Relaxed structures from a DFT study of these cases:
- an O vacancy with added H near the interface of amorphous Al2O3 on amorphous InGaZnO4
- an O vacancy near the interface of amorphous Al2O3 on amorphous InGaZnO4

They can include metastable forms and reference structures, such as a clean host or a free molecule. Learned potentials proposed many of the starting structures, and made any amorphous part.

A periodic cell (Al52Ga20HIn20O157Zn20, charge +3), relaxed in r2SCAN:
270
Lattice="11 0 0 0 11 0 0 0 25.6374" pbc="T T T"
Ga 8.256 3.647 0.338
In 2.438 3.911 0.325
O 7.481 9.491 0.342
O 0.265 9.921 0.314
Zn 3.45 0.549 0.626
O 5.671 7.187 0.712
Zn 6.875 0.298 0.794
Ga 5.664 5.257 0.91
O 8.881 5.31 1.014
In 3.524 7.493 1.03
In 9.383 9.107 1.025
In 10.873 6.181 1.063
O 1.38 7.701 1.15
O 5.811 3.084 1.19
O 3.765 5.317 1.201
O 2.927 2.211 1.51
O 3.265 9.893 1.65
O 9.083 2.668 1.701
O 0.391 0.986 1.794
Zn 0.017 2.952 1.759
Zn 1.388 9.516 1.968
O 0.87 4.678 2.144
O 9.695 7.608 2.51
O 8.833 10.573 2.517
O 5.986 0.384 2.693
O 6.062 5.287 2.74
Ga 5.756 2.285 2.811
Zn 8.463 5.815 2.776
Zn 4.15 4.693 3.048
O 4.123 7.689 3.044
Ga 10.416 0.285 3.149
Ga 2.656 2.053 3.289
In 4.301 9.884 3.435
Zn 8.959 2.893 3.601
O 0.395 9.707 3.678
O 4.279 2.877 3.778
O 7.08 2.728 4.018
O 1.212 2.908 3.982
Ga 0.859 4.893 4.026
In 5.897 6.989 3.967
In 7.511 10.503 4.135
O 9.824 4.562 4.158
O 0.854 6.887 4.245
Ga 10.32 8.059 4.234
O 2.989 0.464 4.254
O 2.918 5.257 4.383
O 7.852 6.609 4.39
Zn 2.756 7.234 4.395
O 5.979 9.157 4.548
O 9.958 1.351 4.585
Zn 1.695 10.155 5.141
O 3.192 8.961 5.202
O 9.092 9.477 5.309
Zn 0.4 2.688 5.728
Ga 6.703 2.463 5.776
In 8.708 5.29 5.781
O 7.393 0.693 5.924
O 5.047 6.693 5.893
O 10.001 7.064 5.935
Zn 3.688 1.08 6.01
O 0.958 4.653 6.034
In 3.106 4.12 6.106
In 9.718 0.304 6.439
O 4.973 2.518 6.398
Zn 0.774 6.485 6.459
In 4.893 8.68 6.481
O 2.219 2.236 6.631
O 7.925 3.52 6.66
O 0.642 10.477 6.697
In 8.674 8.178 7.042
O 4.646 10.729 7.055
O 10.478 2.195 7.392
O 7.752 6.232 7.414
Zn 5.661 5.827 7.484
O 1.657 7.677 7.562
O 6.903 8.953 7.702
O 4.178 4.543 7.818
In 6.699 0.044 7.854
Ga 0.843 9.279 8.062
O 8.759 0.287 8.349
In 8.618 2.541 8.429
Ga 4.712 2.808 8.368
In 1.328 2.017 8.557
O 6.447 2.057 8.603
O 4.479 8.454 8.574
O 10.129 8.701 8.589
Ga 3.991 10.476 8.823
O 3.498 1.375 9.013
Zn 2.829 7.523 9.028
O 2.313 9.674 9.169
Zn 7.8 5.655 9.287
O 5.877 6.073 9.448
O 9.067 4.246 9.634
O 0.49 0.465 9.695
H 9.91 4.756 9.685
In 6.242 8.338 9.746
O 5.677 10.555 9.777
O 1.764 3.565 9.876
O 4.761 3.39 10.245
Ga 9.919 7.763 10.211
O 10.935 6.296 10.306
O 8.082 7.329 10.314
In 9.645 0.135 10.465
Zn 6.223 1.509 10.526
O 8.239 1.7 10.508
Ga 4.637 5.218 10.621
O 3.249 6.585 10.602
Zn 1.988 10.734 10.775
Ga 3.083 2.8 10.981
O 9.905 9.269 11.329
In 1.195 5.121 11.448
O 2.34 1.34 11.789
In 9.079 2.935 11.914
O 5.705 8.626 11.942
O 3.164 9.522 11.868
Ga 4.122 7.565 11.986
O 3.126 4.337 12.082
Zn 7.426 6.395 12.095
O 5.284 1.309 12.166
O 5.378 6.035 12.163
O 10.934 3.61 12.252
Zn 4.877 10.457 12.35
O 8.04 4.646 12.428
O 10.125 0.979 12.548
Ga 0.94 1.291 12.995
Ga 9.758 8.901 13.138
O 8.16 7.868 13.217
O 0.488 8.222 13.405
Ga 2.177 9.122 13.42
Zn 4.278 4.882 13.53
O 3.189 7.425 13.508
O 0.776 5.534 13.571
Ga 5.93 2.031 13.7
O 7.817 2.203 13.708
Ga 6.558 8.542 13.798
O 1.395 10.761 13.945
O 5.849 3.829 13.991
Al 0.056 4.018 14.076
Al 7.681 4.144 14.09
O 6.126 10.293 14.058
O 0.961 2.515 14.299
Al 0.62 6.908 14.597
O 9.458 9.948 14.592
In 9.268 1.036 14.809
O 9.392 3.893 14.795
O 7.382 5.651 15.035
O 3.065 9.279 15.126
O 5.668 7.68 15.239
O 4.082 5.738 15.328
O 5.276 1.506 15.376
Al 3.591 7.555 15.356
O 10.145 7.215 15.515
O 1.921 6.804 15.736
Al 1.894 10.47 15.697
Al 6.095 10.97 15.701
O 3.029 3.447 15.785
Al 5.771 5.774 15.878
O 0.613 4.288 16.019
Al 1.362 2.54 16.065
Al 2.387 5.082 16.087
Al 8.589 6.511 16.055
Al 9.815 8.962 16.056
O 7.756 0.321 16.206
O 2.223 1.038 16.305
O 10.472 1.9 16.378
Al 4.542 2.81 16.421
O 8.172 8.271 16.369
O 0.421 9.671 16.391
Al 9.76 3.594 16.645
O 5.695 4.156 16.771
O 5.473 9.777 16.819
Al 6.505 8.282 16.967
O 8.019 2.811 17.189
O 8.865 5.154 17.176
O 3.894 7.674 17.297
O 6.605 6.455 17.378
Al 7.235 4.316 17.627
O 2.671 10.182 17.686
Al 7.847 1.162 17.77
O 4.242 1.981 17.932
O 2.461 5.22 17.851
Al 4.127 9.32 17.866
O 1.471 2.603 18.041
Al 0.932 9.589 18.11
Al 2.585 1.08 18.151
Al 2.684 6.878 18.36
O 10.254 3.517 18.473
O 6.431 0.561 18.645
O 1.331 7.955 18.589
O 10.144 9.098 18.579
O 9.281 0.82 18.735
Al 10.836 1.81 18.688
Al 1.113 4.316 18.672
O 6.73 8.541 18.736
O 0.827 0.227 18.832
O 0.07 5.75 18.901
Al 9.407 5.051 19.225
Al 7.166 6.815 19.161
O 7.421 4.739 19.327
O 8.9 6.837 19.337
Al 10.649 7.444 19.303
Al 5.066 1.536 19.476
O 4.505 9.349 19.64
Al 9.423 10.312 19.66
Al 6.335 9.993 19.808
O 3.296 0.9 19.884
O 3.424 6.729 19.957
O 0.397 1.931 20.449
O 1.845 4.239 20.36
O 5.916 6.402 20.358
O 5.939 2.809 20.471
O 7.941 10.219 20.53
Al 0.926 0.204 20.719
Al 4.802 7.771 20.743
Al 6.115 4.632 20.786
O 5.518 0.359 20.887
O 9.722 4.705 20.948
O 2.028 9.766 20.862
O 0.057 7.476 21.033
Al 3.716 10.486 20.954
Al 2.916 5.473 21.084
O 10.398 10.372 21.085
Al 1.259 2.992 21.492
O 6.158 8.788 21.471
O 4.355 4.582 21.661
Al 6.561 1.647 21.813
Al 0.011 5.772 21.832
Al 1.623 8.172 21.786
O 3.576 8.223 22.017
Al 7.556 9.615 22.145
O 8.223 2.318 22.244
O 1.781 6.273 22.174
O 7.149 4.846 22.301
Al 8.825 4.155 22.385
O 0.943 0.5 22.52
O 2.663 2.453 22.498
O 0.367 3.946 22.64
O 3.832 10.922 22.78
Al 4.132 3.34 22.905
Al 10.572 10.252 22.873
O 6.977 0.102 23.036
O 9.021 9.071 23
O 9.743 5.914 23.117
O 5.571 2.326 23.154
Al 2.421 0.847 23.29
O 0.743 8.89 23.289
Al 4.127 7.916 23.636
Al 6.556 5.75 23.705
O 4.995 6.434 23.699
Al 9.241 7.452 23.755
Al 5.326 10.828 23.757
Al 8.632 1.657 23.862
O 9.963 0.509 24.219
O 9.233 3.5 24.214
O 7.55 7.156 24.238
Al 10.991 3.93 24.323
O 5.343 9.118 24.26
O 4.034 3.448 24.673
O 2.807 8.089 24.772
O 2.062 0.537 24.942
Al 1.026 8.448 25.02
Al 5.66 2.577 25.054
O 6.64 4.546 25.071
O 0.919 5.174 25.13
O 7.481 1.907 25.223
O 10.243 7.694 25.213
Al 6.522 8.224 25.232
O 5.171 0.748 25.297
O 0.514 2.611 25.396
Al 0.39 0.762 25.547

A periodic cell (Al52Ga20HIn20O157Zn20, charge +3), relaxed in r2SCAN:
270
Lattice="11 0 0 0 11 0 0 0 25.6374" pbc="T T T"
Ga 8.303 3.688 0.308
O 7.531 9.503 0.265
O 0.295 9.877 0.251
In 2.534 3.868 0.495
Zn 6.997 0.321 0.73
Zn 3.556 0.55 0.71
O 5.698 7.196 0.705
Ga 5.792 5.305 1
In 9.391 9.049 0.998
O 8.973 5.245 1.137
In 3.579 7.478 1.089
O 5.935 3.253 1.194
In 10.947 6.1 1.17
O 1.4 7.677 1.169
O 3.895 5.278 1.395
O 9.051 2.56 1.64
Zn 10.973 2.848 1.617
O 0.431 0.93 1.737
O 3.11 2.181 1.72
O 3.376 9.856 1.729
Zn 1.477 9.595 1.835
O 0.922 4.422 2.171
O 6.157 0.558 2.538
O 9.554 7.538 2.536
O 8.842 10.516 2.472
Ga 6.026 2.386 2.76
O 6.347 5.483 2.863
Zn 8.436 5.786 2.95
Ga 10.406 0.227 3.057
O 4.16 7.549 3.134
Zn 4.325 4.753 3.256
Ga 2.946 2.006 3.523
Zn 9.003 2.811 3.521
O 0.428 9.668 3.544
In 4.186 9.736 3.646
O 0.859 6.63 3.762
O 4.635 2.868 3.945
Ga 0.926 4.761 4.05
Ga 10.618 7.97 3.987
O 7.189 2.869 4.141
O 9.777 4.517 4.134
In 7.369 10.674 4.056
O 1.595 2.935 4.332
Zn 2.656 7.061 4.255
In 5.968 7.064 4.269
O 3.017 0.392 4.421
O 6.013 9.153 4.385
O 10.081 1.346 4.497
O 3.019 5.176 4.579
O 7.913 6.568 5.027
Zn 1.585 10.178 5.082
O 2.894 8.751 5.175
O 8.714 9.868 5.422
Ga 5.959 2.531 5.599
Zn 0.308 2.593 5.707
O 6.636 0.807 5.774
O 10.512 7.941 5.814
In 8.669 4.692 5.883
O 0.802 4.774 6.06
O 5.083 6.673 6.157
In 9.67 0.402 6.414
In 2.824 4.044 6.357
In 8.544 8.053 6.523
O 4.322 2.419 6.562
Zn 0.421 6.496 6.724
O 0.657 10.643 6.693
O 6.926 3.856 6.756
Zn 3.015 0.907 6.912
O 9.705 2.695 6.916
In 3.887 8.169 6.938
O 1.631 2.387 7.17
O 4.215 10.295 7.244
Zn 5.68 5.354 7.439
O 9.428 6.019 7.396
O 1.742 7.667 7.618
In 6.371 10.736 7.561
O 7.027 8.687 7.757
Ga 0.773 9.269 7.923
O 8.402 0.396 8.06
O 3.994 4.518 8.053
H 9.38 5.493 8.225
In 8.014 2.532 8.366
O 6.074 1.847 8.637
Ga 4.41 2.7 8.571
In 0.192 3.073 8.691
O 10.087 9.019 8.674
O 3.397 1.091 9.025
O 4.297 8.223 9.022
Ga 3.927 10.152 9.185
O 9.19 3.987 9.314
O 6.173 5.775 9.335
O 2.001 9.734 9.296
O 10.924 1.14 9.417
Zn 2.222 7.595 9.598
In 6.377 8.101 9.692
O 5.774 10.32 9.711
Zn 1.667 0.563 9.942
In 9.383 10.899 9.92
O 1.573 3.918 9.952
Zn 7.945 5.17 10.199
Ga 9.932 7.902 10.216
O 0.441 6.915 10.347
O 4.456 3.383 10.381
Ga 4.662 5.234 10.356
O 8.243 7.133 10.368
Zn 6.158 1.155 10.517
O 8.109 1.515 10.478
O 3.228 6.411 10.705
Ga 2.777 3.025 11.156
O 9.733 9.408 11.325
O 2.094 1.402 11.595
In 1.099 5.33 11.579
O 3.395 9.353 11.767
In 9.129 2.638 11.877
O 5.398 5.926 12.009
Ga 4.218 7.516 11.96
O 5.914 8.469 11.999
O 5.232 1.188 12.165
O 10.807 3.696 12.21
O 8.017 4.594 12.178
Zn 7.363 6.475 12.327
Zn 4.953 10.321 12.435
O 2.76 4.275 12.47
O 10.118 0.951 12.784
Ga 0.944 1.232 13.017
Ga 9.818 9.071 13.155
O 8.304 7.875 13.323
Ga 2.29 9.116 13.29
Zn 4.263 4.886 13.447
O 0.533 8.316 13.386
O 3.228 7.361 13.469
Ga 5.899 2.027 13.625
O 7.783 2.2 13.622
O 0.489 5.649 13.584
O 5.855 3.84 13.882
Al 7.696 4.103 13.944
Ga 6.691 8.562 13.869
O 1.59 10.763 13.876
Al 0.017 4.017 14.034
O 6.207 10.294 14.074
O 0.975 2.537 14.257
Al 0.61 7.014 14.616
O 9.501 9.975 14.693
In 9.29 1.076 14.825
O 9.362 3.823 14.755
O 7.429 5.66 14.89
O 3.16 9.261 15.058
O 5.709 7.662 15.224
O 5.289 1.514 15.329
O 4.121 5.727 15.301
Al 3.631 7.536 15.306
O 10.202 7.272 15.622
Al 1.995 10.46 15.632
Al 6.131 -0.001 15.702
O 1.958 6.799 15.686
O 3.048 3.447 15.783
Al 5.818 5.753 15.797
Al 1.385 2.544 16.025
O 0.622 4.29 15.986
Al 8.618 6.536 15.983
Al 2.412 5.085 16.056
O 7.777 0.379 16.211
Al 9.852 8.996 16.179
O 2.251 1.039 16.274
O 8.161 8.28 16.332
O 0.529 9.674 16.34
O 10.517 1.915 16.406
Al 4.573 2.814 16.384
Al 9.79 3.607 16.627
O 5.758 4.138 16.688
O 5.518 9.784 16.804
Al 6.508 8.256 16.942
O 8.892 5.169 17.106
O 8.066 2.834 17.224
O 6.644 6.415 17.326
O 3.933 7.684 17.281
Al 7.268 4.35 17.59
O 2.749 10.21 17.672
Al 7.883 1.189 17.782
O 2.489 5.237 17.823
O 4.3 1.991 17.907
Al 4.186 9.323 17.859
O 1.518 2.609 18.029
Al 2.639 1.099 18.119
Al 1.017 9.617 18.05
Al 2.72 6.892 18.337
O 10.15 9.116 18.435
O 10.301 3.539 18.464
O 6.473 0.561 18.644
Al 1.152 4.323 18.646
O 1.368 7.985 18.564
O 9.323 0.834 18.733
Al 10.882 1.819 18.652
O 6.731 8.514 18.715
O 0.866 0.223 18.819
O 0.113 5.765 18.875
Al 7.198 6.797 19.134
Al 9.45 5.064 19.201
Al 10.689 7.457 19.244
O 7.46 4.771 19.3
O 8.94 6.854 19.298
Al 5.114 1.552 19.461
O 4.547 9.366 19.641
Al 9.477 10.308 19.616
Al 6.378 9.991 19.792
O 3.343 0.928 19.868
O 3.45 6.748 19.942
O 1.887 4.249 20.34
O 5.945 6.407 20.347
O 0.448 1.929 20.445
O 5.982 2.831 20.462
O 7.998 10.184 20.498
Al 0.978 0.207 20.707
Al 4.838 7.783 20.74
Al 6.152 4.646 20.785
O 5.567 0.38 20.88
O 9.766 4.723 20.926
O 2.092 9.782 20.859
Al 3.772 10.523 20.942
O 0.1 7.501 20.979
O 10.457 10.349 21.048
Al 2.949 5.487 21.068
Al 1.304 3.009 21.478
O 6.194 8.799 21.471
O 4.378 4.598 21.674
Al 6.589 1.68 21.82
Al 0.043 5.802 21.79
Al 1.67 8.177 21.756
O 3.607 8.209 22.024
Al 7.596 9.629 22.13
O 8.264 2.352 22.248
O 1.803 6.283 22.152
O 7.198 4.87 22.29
Al 8.884 4.195 22.381
O 0.993 0.468 22.536
O 2.686 2.467 22.529
O 0.413 3.97 22.628
Al 10.615 10.225 22.847
O 3.882 10.944 22.771
Al 4.141 3.38 22.944
O 7.003 0.116 23.023
O 9.065 9.08 22.99
O 9.777 5.936 23.083
O 5.602 2.389 23.156
Al 2.47 0.847 23.311
O 0.774 8.845 23.278
Al 4.145 7.912 23.647
Al 6.601 5.777 23.691
O 5.038 6.448 23.696
Al 9.281 7.46 23.752
Al 5.362 10.842 23.767
Al 8.704 1.696 23.851
O 10.006 0.512 24.199
O 9.327 3.522 24.225
O 7.588 7.182 24.226
Al 0.106 3.925 24.323
O 5.343 9.134 24.273
O 4.068 3.469 24.731
O 2.839 8.041 24.81
O 2.17 0.517 24.984
Al 5.716 2.622 25.043
Al 1.047 8.367 25.007
O 6.727 4.618 25.073
O 7.516 1.957 25.177
O 1.012 5.133 25.218
O 10.277 7.627 25.233
Al 6.54 8.235 25.213
O 5.221 0.797 25.295
O 0.611 2.562 25.351
Al 0.451 0.712 25.487

A periodic cell (Al52Ga20HIn20O157Zn20, net moment 1 μB), relaxed in r2SCAN:
270
Lattice="11 0 0 0 11 0 0 0 25.6374" pbc="T T T"
O 7.57 9.52 0.222
O 0.329 9.896 0.228
Ga 8.308 3.706 0.312
In 2.55 3.893 0.504
O 5.705 7.19 0.647
Zn 3.588 0.548 0.738
Zn 7.074 0.337 0.772
Ga 5.813 5.309 1.007
In 9.42 9.07 1.014
O 8.987 5.28 1.075
In 3.595 7.504 1.102
O 1.415 7.698 1.139
O 5.959 3.258 1.174
In 10.967 6.123 1.19
O 3.919 5.294 1.385
O 9.058 2.595 1.632
Zn 10.978 2.859 1.644
O 0.429 0.941 1.731
O 3.128 2.199 1.692
O 3.401 9.813 1.673
Zn 1.492 9.608 1.854
O 0.954 4.435 2.134
O 8.826 10.576 2.423
O 6.131 0.553 2.502
O 9.556 7.55 2.523
Ga 5.991 2.377 2.747
O 6.386 5.505 2.848
Zn 8.459 5.778 2.933
Ga 10.398 0.25 3.07
O 4.183 7.53 3.136
Zn 4.355 4.824 3.281
Ga 2.922 2.034 3.505
Zn 8.974 2.843 3.537
O 0.414 9.683 3.525
In 4.218 9.745 3.621
O 0.877 6.665 3.681
O 4.607 2.905 3.923
Ga 0.966 4.795 4.017
Ga 10.615 7.973 3.994
O 7.154 2.829 4.117
O 9.74 4.576 4.083
In 7.375 10.73 4.079
O 2.989 0.373 4.275
O 1.54 2.933 4.282
Zn 2.668 7.09 4.289
In 6.017 7.085 4.315
O 6.057 9.163 4.313
O 10.057 1.386 4.48
O 2.979 5.183 4.553
O 7.937 6.635 5.109
Zn 1.609 10.197 5.064
O 2.93 8.78 5.173
O 8.763 9.928 5.414
Ga 5.872 2.554 5.581
O 6.439 0.793 5.703
Zn 0.251 2.69 5.693
O 10.552 7.964 5.811
In 8.66 4.734 5.897
O 0.777 4.807 5.991
O 5.021 6.651 6.139
In 9.711 0.458 6.447
In 2.782 4.098 6.385
O 4.198 2.438 6.547
In 8.589 8.151 6.607
O 6.862 3.859 6.72
O 0.73 10.678 6.716
Zn 0.398 6.494 6.76
O 9.65 2.767 6.903
Zn 2.825 0.916 7.019
In 3.915 8.195 6.97
O 1.532 2.45 7.184
O 4.109 10.338 7.309
Zn 5.668 5.362 7.425
O 9.471 6.018 7.44
O 1.775 7.643 7.606
In 6.257 10.821 7.55
O 6.902 8.767 7.686
Ga 0.753 9.223 7.877
O 8.302 0.466 7.982
O 3.959 4.548 8.101
In 7.942 2.574 8.344
H 9.456 5.483 8.262
Ga 4.316 2.7 8.541
O 10.041 8.852 8.517
O 5.975 1.843 8.573
In 0.131 3.021 8.744
O 3.237 1.145 9.07
O 4.283 8.245 9.078
Ga 3.812 10.175 9.241
O 6.171 5.759 9.311
O 1.91 9.71 9.322
O 9.184 3.952 9.386
O 10.711 1.097 9.491
Zn 2.217 7.568 9.586
In 6.43 8.281 9.702
O 5.581 10.424 9.87
In 9.068 10.828 9.944
Zn 1.456 0.506 9.976
O 1.589 3.829 9.975
Zn 7.912 5.184 10.126
Ga 9.957 7.873 10.156
Ga 4.655 5.217 10.293
O 0.453 6.847 10.318
O 4.484 3.342 10.381
O 8.255 7.121 10.388
Zn 6.012 1.319 10.521
O 7.948 1.636 10.47
O 3.2 6.362 10.719
Ga 2.804 2.928 11.148
O 9.966 9.363 11.295
In 1.159 5.282 11.547
O 2.051 1.331 11.602
In 9.12 2.679 11.78
O 3.372 9.32 11.778
Ga 4.21 7.492 11.94
O 5.394 5.914 11.981
O 5.892 8.468 12.05
O 5.146 1.23 12.232
O 10.807 3.695 12.202
O 8.022 4.602 12.21
Zn 7.382 6.483 12.243
Zn 5.003 10.326 12.272
O 2.787 4.18 12.479
O 10.09 1.011 12.8
Ga 0.921 1.209 13.028
Ga 9.85 9.002 13.085
O 8.302 7.857 13.318
Ga 2.305 9.105 13.302
Zn 4.285 4.876 13.398
O 0.573 8.278 13.434
O 3.263 7.341 13.489
O 7.774 2.212 13.649
O 0.593 5.59 13.601
Ga 5.896 2.035 13.658
Ga 6.68 8.559 13.842
O 5.859 3.853 13.945
Al 7.714 4.1 13.942
O 1.557 10.739 13.908
Al 0.023 3.983 13.991
O 6.238 10.297 14.076
O 0.984 2.522 14.275
Al 0.655 6.961 14.618
O 9.517 9.958 14.605
In 9.28 1.074 14.793
O 9.395 3.83 14.771
O 7.451 5.626 14.94
O 3.138 9.233 15.096
O 5.734 7.645 15.242
O 4.132 5.701 15.317
Al 3.648 7.511 15.308
O 5.322 1.506 15.378
O 10.216 7.228 15.585
Al 1.966 10.431 15.649
O 1.977 6.775 15.726
Al 6.161 10.981 15.696
O 3.061 3.412 15.813
Al 5.831 5.72 15.797
Al 1.392 2.523 16.038
Al 8.638 6.507 15.997
Al 9.858 8.967 16.037
O 0.647 4.267 16.058
Al 2.439 5.057 16.069
O 7.815 0.342 16.22
O 2.239 1.006 16.299
O 10.523 1.894 16.42
Al 4.59 2.796 16.413
O 8.203 8.264 16.351
O 0.486 9.659 16.381
Al 9.824 3.598 16.625
O 5.758 4.127 16.741
O 5.536 9.774 16.808
Al 6.53 8.242 16.932
O 8.921 5.155 17.135
O 8.079 2.818 17.223
O 6.673 6.402 17.337
O 3.963 7.666 17.292
Al 7.291 4.335 17.597
O 2.739 10.178 17.696
Al 7.909 1.171 17.78
O 2.525 5.215 17.842
O 4.297 1.962 17.929
Al 4.193 9.312 17.85
Al 2.634 1.069 18.138
O 1.532 2.59 18.052
Al 0.994 9.592 18.093
Al 2.743 6.877 18.334
O 10.313 3.524 18.479
O 6.493 0.549 18.645
Al 1.163 4.312 18.634
O 1.389 7.954 18.569
O 10.206 9.105 18.587
Al 10.894 1.81 18.661
O 6.761 8.507 18.71
O 0.879 0.222 18.837
O 9.335 0.828 18.757
O 0.127 5.753 18.885
Al 7.218 6.79 19.131
Al 9.468 5.047 19.213
O 7.481 4.744 19.31
O 8.954 6.832 19.325
Al 10.706 7.444 19.278
Al 5.122 1.524 19.471
O 4.565 9.349 19.634
Al 9.495 10.319 19.668
Al 6.394 9.976 19.791
O 3.344 0.899 19.89
O 3.473 6.741 19.946
O 1.899 4.248 20.338
O 5.961 6.39 20.331
O 0.462 1.933 20.461
O 5.998 2.807 20.458
O 8.004 10.19 20.516
Al 0.997 0.214 20.727
Al 4.86 7.768 20.739
Al 6.169 4.627 20.775
O 5.575 0.356 20.876
O 9.791 4.702 20.939
O 2.083 9.767 20.852
O 0.119 7.479 21.007
Al 3.777 10.483 20.957
Al 2.969 5.477 21.061
O 10.46 10.395 21.098
Al 1.328 3.011 21.484
O 6.222 8.775 21.456
O 4.397 4.576 21.644
Al 6.603 1.656 21.825
Al 0.074 5.784 21.814
Al 1.682 8.176 21.769
O 3.631 8.25 22.009
Al 7.605 9.619 22.142
O 8.275 2.339 22.24
O 1.845 6.287 22.155
O 7.211 4.866 22.277
Al 8.888 4.192 22.386
O 1.037 0.474 22.549
O 2.716 2.471 22.518
O 0.468 3.994 22.638
O 3.9 10.943 22.776
Al 4.167 3.385 22.941
Al 10.636 10.242 22.881
O 6.999 0.104 23.012
O 9.082 9.081 22.991
O 5.62 2.389 23.145
O 9.79 5.939 23.082
Al 2.504 0.864 23.327
O 0.795 8.854 23.277
O 5.045 6.439 23.593
Al 4.165 7.91 23.635
Al 6.609 5.78 23.678
Al 9.297 7.463 23.76
Al 5.375 10.841 23.785
Al 8.738 1.72 23.853
O 10.027 0.525 24.19
O 9.345 3.53 24.189
O 7.593 7.189 24.197
Al 0.122 3.944 24.332
O 5.368 9.126 24.253
O 4.085 3.482 24.716
O 2.859 8.028 24.784
O 2.2 0.551 24.994
Al 5.732 2.623 25.044
O 6.733 4.622 25.048
Al 1.071 8.374 25.012
O 7.538 1.962 25.161
O 1.026 5.16 25.204
O 10.293 7.648 25.223
Al 6.572 8.25 25.209
O 5.237 0.807 25.286
O 0.608 2.575 25.344
Al 0.482 0.731 25.506
